Relaxed surfaces of MgCuZn (Imma)

Miller indices refer to the conventional cell with roughly a = 5.1 Å, b = 5.0 Å, c = 7.1 Å. A slab's termination, or an adsorbate's site, needn't be the most stable one. Unless it was free, the lattice is the bulk crystal's, which may come from another functional.

A (101) slab (4 Cu, 4 Mg and 4 Zn atoms), relaxed in RPBE with the first 6 atoms held:
12
Lattice="5.1247 0 0 2.5214 4.4615 0 0 0 21.138" pbc="T T F"
Zn 3.82 0.734 5.791
Cu 1.31 0.724 6.064
Cu 5.097 3.015 6.064
Mg 2.531 2.972 7.466
Zn 5.094 1.477 8.003
Mg 5.054 4.444 8.541
Zn 1.273 2.238 10.132
Cu 3.813 2.228 10.061
Cu 7.639 4.454 10.061
Mg 5.081 4.46 11.646
Zn 2.596 3.01 12.298
Mg 5.096 1.478 12.577

A (101) slab (4 Cu, 4 Mg and 4 Zn atoms), relaxed in RPBE with the first 6 atoms held:
12
Lattice="5.1247 0 0 2.5214 4.4615 0 0 0 21.138" pbc="T T F"
Mg 5.098 1.479 6.053
Zn 2.577 2.999 6.338
Mg 5.08 4.459 6.989
Cu 0 0 8.541
Zn 1.261 2.231 8.541
Cu 3.823 2.231 8.541
Mg 5.044 4.438 10.059
Zn 5.044 1.448 10.625
Mg 2.533 2.973 11.314
Cu 1.295 0.72 12.569
Cu 5.087 3.004 12.569
Zn 3.802 0.724 12.858

A (101) slab with Cl added as an adsorbate (1 Cl, 4 Cu, 4 Mg and 4 Zn atoms), relaxed in RPBE with the first 6 atoms held:
13
Lattice="5.1247 0 0 2.5214 4.4615 0 0 0 21.138" pbc="T T F"
Zn 3.82 0.734 5.791
Cu 1.31 0.724 6.064
Cu 5.097 3.015 6.064
Mg 2.531 2.972 7.466
Zn 5.094 1.477 8.003
Mg 5.054 4.444 8.541
Cu 5.085 0.001 10.066
Cu 3.801 2.2 10.061
Zn 6.369 2.224 10.178
Mg 2.572 0.009 11.71
Zn 2.638 3.031 12.169
Mg 5.123 1.497 12.675
Cl 3.523 0.504 14.178

A (101) slab with Cl added as an adsorbate (1 Cl, 4 Cu, 4 Mg and 4 Zn atoms), relaxed in RPBE with the first 6 atoms held:
13
Lattice="5.1247 0 0 2.5214 4.4615 0 0 0 21.138" pbc="T T F"
Zn 3.82 0.734 5.791
Cu 1.31 0.724 6.064
Cu 5.097 3.015 6.064
Mg 2.531 2.972 7.466
Zn 5.094 1.477 8.003
Mg 5.054 4.444 8.541
Cu 0.035 0.011 10.097
Zn 1.289 2.247 10.107
Cu 3.851 2.24 10.15
Mg 2.586 0.012 11.645
Zn 2.54 2.965 12.243
Mg 5.101 1.528 12.639
Cl 1.078 0.06 14.21

A (101) slab with OH added as an adsorbate (4 Cu, 1 H, 4 Mg, 1 O and 4 Zn atoms), relaxed in RPBE with the first 6 atoms held:
14
Lattice="5.1247 0 0 2.5214 4.4615 0 0 0 21.138" pbc="T T F"
Zn 3.82 0.734 5.791
Cu 1.31 0.724 6.064
Cu 5.097 3.015 6.064
Mg 2.531 2.972 7.466
Zn 5.094 1.477 8.003
Mg 5.054 4.444 8.541
Cu 0.018 0.005 10.112
Zn 1.316 2.243 10.073
Cu 3.859 2.234 10.126
Mg 5.131 4.458 11.703
Zn 2.655 3.068 12.276
Mg 5.148 1.49 12.565
O 1.862 1.165 13.331
H 2.124 0.975 14.246

A (101) slab with OH added as an adsorbate (4 Cu, 1 H, 4 Mg, 1 O and 4 Zn atoms), relaxed in RPBE with the first 6 atoms held:
14
Lattice="5.1247 0 0 2.5214 4.4615 0 0 0 21.138" pbc="T T F"
Zn 3.82 0.734 5.791
Cu 1.31 0.724 6.064
Cu 5.097 3.015 6.064
Mg 2.531 2.972 7.466
Zn 5.094 1.477 8.003
Mg 5.054 4.444 8.541
Cu 2.524 4.45 10.087
Zn 1.278 2.232 10.169
Cu 3.83 2.227 10.151
Mg 5.094 4.442 11.544
Zn 2.601 2.894 12.365
Mg 5.113 1.474 12.641
O 7.597 4.381 13.859
H 6.869 4.219 14.48
